Relaxed point defects in IrPSb (Pbca)

Each is one defect in a periodic cell, named by the atoms that it adds and removes. Nearby atoms may have rearranged, and its site needn't be the most stable one. Unless it was free, the lattice is the bulk crystal's, which may come from another functional.

Sb in place of one Ir atom (Ir31P32Sb33, charge +5, atomic moments summing to 0.7 μB), relaxed in r2SCAN+rVV10:
96
Lattice="0 0 -12.3594 11.504 0 -6.1797 0 -12.3486 -6.1797" pbc="T T T"
P 10.669 -11.513 -23.261
Ir 10.28 -9.369 -22.367
Ir 4.557 -12.264 -20.883
P 10.681 -10.136 -20.162
P 4.943 -10.134 -20.004
Ir 10.301 -12.258 -19.28
Ir 6.952 -9.189 -19.281
Ir 10.304 -6.092 -19.276
Sb 7.773 -11.629 -18.605
Sb 9.473 -8.549 -18.598
Sb 7.787 -5.441 -18.605
Sb 9.47 -2.354 -18.592
Ir 4.575 -9.363 -17.794
P 10.683 -11.492 -17.093
P 6.603 -8.426 -17.074
P 10.696 -5.304 -17.087
P 4.941 -11.496 -16.904
P 0.808 -8.649 -16.888
P 4.952 -5.277 -16.874
Ir 10.304 -9.364 -16.189
Ir 6.949 -6.269 -16.195
Ir 10.303 -3.181 -16.182
Sb 9.479 -6.921 -15.555
Sb 7.782 -10.014 -15.501
Sb 7.778 -3.813 -15.515
Sb 9.465 -0.739 -15.505
Sb 2.039 -11.625 -15.396
Sb 3.742 -8.549 -15.378
Sb 3.739 -2.344 -15.383
Sb 2.1 -5.384 -15.065
Ir 4.563 -12.262 -14.707
Ir 1.202 -9.191 -14.705
Ir 4.575 -6.092 -14.691
P 10.684 -10.139 -13.993
P 6.578 -7.07 -13.999
P 10.696 -3.926 -13.984
P 6.57 -0.864 -13.99
P 4.942 -10.14 -13.81
P 0.781 -7.088 -13.78
P 4.946 -3.936 -13.815
Ir 10.304 -12.269 -13.097
Ir 6.948 -9.183 -13.102
Ir 10.325 -6.091 -13.072
Ir 6.953 -3.001 -13.103
Sb 7.776 -11.63 -12.423
Sb 9.46 -8.556 -12.428
Sb 7.727 -5.448 -12.434
Sb 9.466 -2.332 -12.431
Sb 2.044 -10.01 -12.302
Sb 3.739 -6.92 -12.269
Sb 2.026 -3.792 -12.266
Sb 3.731 -0.727 -12.294
Ir 4.561 -9.358 -11.62
Ir 1.201 -6.266 -11.623
Ir 4.559 -3.169 -11.624
Ir 1.197 -0.09 -11.624
P 6.57 -8.407 -10.906
P 10.35 -5.238 -10.9
P 6.571 -2.212 -10.912
P 0.814 -8.426 -10.761
P 4.946 -11.481 -10.718
P 4.939 -5.3 -10.748
P 0.791 -2.201 -10.725
Ir 6.938 -6.264 -10.019
Ir 10.288 -3.173 -10.011
Ir 6.945 -0.089 -10.013
Sb 7.753 -10.01 -9.331
Sb 9.439 -6.953 -9.282
Sb 7.74 -3.802 -9.325
Sb 9.463 -0.719 -9.328
Sb 2.036 -11.635 -9.23
Sb 3.732 -8.542 -9.221
Sb 2.061 -5.402 -9.238
Sb 3.742 -2.341 -9.222
Ir 1.191 -9.18 -8.553
Ir 4.564 -6.081 -8.546
Ir 1.204 -2.978 -8.546
P 0.689 -7.065 -7.889
P 6.604 -7.048 -7.819
P 10.67 -3.937 -7.798
P 6.573 -0.863 -7.808
P 4.952 -3.936 -7.656
P 0.799 -0.831 -7.661
Ir 6.947 -3 -6.915
Sb 2.086 -10.043 -6.184
Sb 4.017 -6.94 -6.169
Sb 2.092 -3.557 -6.169
Sb 3.748 -0.696 -6.117
Ir 1.196 -0.082 -5.452
Sb 1.246 -6.25 -5.422
Ir 4.567 -3.175 -5.428
P 6.584 -2.214 -4.727
P 0.783 -2.18 -4.532
Ir 6.945 -0.091 -3.832
Ir 1.181 -2.984 -2.364
P 0.809 -0.852 -1.454

P in place of one Ir atom (Ir31P33Sb32, charge +4), loosely relaxed in r2SCAN+rVV10:
96
Lattice="0 0 -12.3594 11.504 0 -6.1797 0 -12.3486 -6.1797" pbc="T T T"
P 10.674 -11.497 -23.266
Ir 10.292 -9.35 -22.379
Ir 4.553 -12.263 -20.883
P 10.691 -10.125 -20.177
P 4.937 -10.132 -19.997
Ir 10.305 -12.256 -19.289
Ir 6.951 -9.187 -19.281
Ir 10.306 -6.088 -19.273
Sb 7.776 -11.628 -18.609
Sb 9.479 -8.546 -18.603
Sb 7.784 -5.445 -18.605
Sb 9.467 -2.356 -18.594
Ir 4.566 -9.357 -17.791
P 10.687 -11.495 -17.099
P 6.597 -8.421 -17.078
P 10.695 -5.309 -17.081
P 4.942 -11.496 -16.905
P 0.799 -8.491 -16.908
P 4.95 -5.291 -16.878
Ir 10.305 -9.366 -16.187
Ir 6.952 -6.267 -16.195
Ir 10.3 -3.18 -16.184
Sb 7.778 -10.01 -15.505
Sb 9.485 -6.922 -15.543
Sb 7.774 -3.813 -15.517
Sb 9.469 -0.733 -15.513
Sb 2.033 -11.611 -15.399
Sb 3.746 -8.545 -15.375
Sb 3.736 -2.348 -15.382
Sb 2.086 -5.419 -15.225
Ir 4.562 -12.26 -14.705
Ir 1.204 -9.157 -14.729
Ir 4.572 -6.094 -14.692
P 10.682 -10.139 -13.995
P 6.579 -7.06 -13.996
P 10.699 -3.936 -13.983
P 6.567 -0.864 -13.991
P 4.94 -10.141 -13.803
P 0.803 -7.047 -13.794
P 4.939 -3.94 -13.81
Ir 10.301 -12.273 -13.1
Ir 6.946 -9.181 -13.101
Ir 10.338 -6.095 -13.065
Ir 6.953 -3.002 -13.102
Sb 7.774 -11.631 -12.424
Sb 9.462 -8.552 -12.43
Sb 7.744 -5.451 -12.427
Sb 9.474 -2.339 -12.43
Sb 2.036 -10.003 -12.31
Sb 3.734 -6.913 -12.272
Sb 2.027 -3.81 -12.282
Sb 3.726 -0.726 -12.292
Ir 4.558 -9.352 -11.617
Ir 1.2 -6.266 -11.615
Ir 4.56 -3.173 -11.616
Ir 1.193 -0.084 -11.624
P 6.566 -8.404 -10.903
P 10.475 -5.267 -10.907
P 6.574 -2.218 -10.909
P 0.812 -8.42 -10.754
P 4.934 -11.487 -10.727
P 4.935 -5.308 -10.731
P 0.802 -2.211 -10.73
Ir 6.942 -6.264 -10.012
Ir 10.315 -3.191 -10.019
Ir 6.949 -0.091 -10.014
Sb 7.763 -10.006 -9.334
Sb 9.455 -6.931 -9.292
Sb 7.758 -3.806 -9.328
Sb 9.47 -0.727 -9.337
Sb 2.032 -11.632 -9.233
Sb 3.73 -8.544 -9.214
Sb 2.046 -5.415 -9.219
Sb 3.735 -2.347 -9.212
Ir 1.187 -9.171 -8.544
Ir 4.552 -6.088 -8.521
Ir 1.201 -2.985 -8.542
P 0.729 -7.063 -7.788
P 6.589 -7.048 -7.809
P 10.681 -3.939 -7.797
P 6.57 -0.865 -7.81
P 0.809 -0.839 -7.662
P 4.944 -3.94 -7.647
Ir 6.944 -3.003 -6.918
Sb 2.04 -3.717 -6.158
Sb 2.057 -9.999 -6.148
Sb 3.904 -6.93 -6.132
Sb 3.736 -0.717 -6.116
Ir 1.199 -0.085 -5.46
P 1.258 -6.22 -5.382
Ir 4.548 -3.183 -5.43
P 6.568 -2.22 -4.729
P 0.814 -2.205 -4.564
Ir 6.941 -0.092 -3.835
Ir 1.188 -2.994 -2.37
P 0.809 -0.858 -1.453
